Relaxed crystal structures

K3Dy(AsO4)2 (P-3m1), relaxed in HSE06:
{"group": "P-3m1", "cell": {"a": 5.859, "c": 7.642}, "sites": [["K", "1a", 0, 0, 0], ["K", "2d", "1/3", "2/3", 0.3005], ["Dy", "1b", 0, 0, 0.5], ["As", "2d", "1/3", "2/3", 0.7563], ["O", "2d", "1/3", "2/3", 0.9708], ["O", "6i", 0.1782, 0.8218, 0.6725]]}

CsDyO2 (P63/mmc), relaxed in HSE06:
{"group": "P6_3/mmc", "cell": {"a": 3.529, "c": 13.637}, "sites": [["Cs", "2d", "1/3", "2/3", 0.75], ["Dy", "2a", 0, 0, 0], ["O", "4f", "1/3", "2/3", 0.0822]]}

RbDyO2 (P63/mmc), relaxed in HSE06:
{"group": "P6_3/mmc", "cell": {"a": 3.48, "c": 13.008}, "sites": [["Rb", "2d", "1/3", "2/3", 0.75], ["Dy", "2a", 0, 0, 0], ["O", "4f", "1/3", "2/3", 0.0877]]}

Rb3DySc2O6 (P63/mcm), relaxed in HSE06:
{"group": "P6_3/mcm", "cell": {"a": 5.762, "c": 12.861}, "sites": [["Rb", "6g", 0.6655, 0, 0.25], ["Dy", "2b", 0, 0, 0], ["Sc", "4d", "1/3", "2/3", 0], ["O", "12k", 0.3483, 0, 0.0849]]}

K3DySc2O6 (P63/mcm), relaxed in HSE06:
{"group": "P6_3/mcm", "cell": {"a": 5.705, "c": 12.305}, "sites": [["K", "6g", 0.6643, 0, 0.25], ["Dy", "2b", 0, 0, 0], ["Sc", "4d", "1/3", "2/3", 0], ["O", "12k", 0.3484, 0, 0.0897]]}

K3DyMgHfO6 (P6322), relaxed in HSE06:
{"group": "P6_322", "cell": {"a": 5.699, "c": 12.319}, "sites": [["K", "6g", 0.6634, 0, 0], ["Dy", "2b", 0, 0, 0.25], ["Mg", "2c", "1/3", "2/3", 0.25], ["Hf", "2d", "1/3", "2/3", 0.75], ["O", "12i", 0.3544, 0.0134, 0.1597]]}

K5DyO4 (Pmmn), relaxed in HSE06:
{"group": "Pmmn", "origin": 2, "cell": {"a": 8.581, "b": 8.289, "c": 6.264}, "sites": [["Dy", "2a", 0.25, 0.25, 0.2159], ["K", "2b", 0.25, 0.75, 0.1845], ["K", "8g", 0.5598, 0.5134, 0.2582], ["O", "4e", 0.25, 0.47, 0.3979], ["O", "4f", 0.4623, 0.25, 0.0302]]}

Rb4Dy3BiO8 (P63/mmc), relaxed in HSE06:
{"group": "P6_3/mmc", "cell": {"a": 7.024, "c": 13.028}, "sites": [["Rb", "2c", "1/3", "2/3", 0.25], ["Rb", "6h", 0.8335, 0.667, 0.25], ["Bi", "2a", 0, 0, 0], ["Dy", "6g", 0.5, 0, 0], ["O", "12k", 0.1722, 0.3444, 0.0897], ["O", "4f", "1/3", "2/3", 0.5876]]}

K3DySc2O6 (C2/m), relaxed in HSE06:
{"group": "C2/m", "cell": {"a": 5.71, "b": 9.89, "c": 6.433, "beta": 107.2}, "sites": [["Dy", "2a", 0, 0, 0], ["Sc", "4g", 0, 0.3334, 0], ["K", "2d", 0, 0.5, 0.5], ["K", "4h", 0, 0.168, 0.5], ["O", "4i", 0.7115, 0, 0.1796], ["O", "8j", 0.234, 0.1741, 0.1794]]}

K3DySc2O6 (I-42d), relaxed in HSE06:
{"group": "I-42d", "cell": {"a": 5.844, "c": 26.493}, "sites": [["Dy", "4a", 0, 0, 0], ["Sc", "8c", 0, 0, 0.3359], ["K", "4b", 0, 0, 0.5], ["K", "8c", 0, 0, 0.1632], ["O", "8d", 0.3512, 0.25, 0.125], ["O", "16e", 0.151, 0.2603, 0.9548]]}
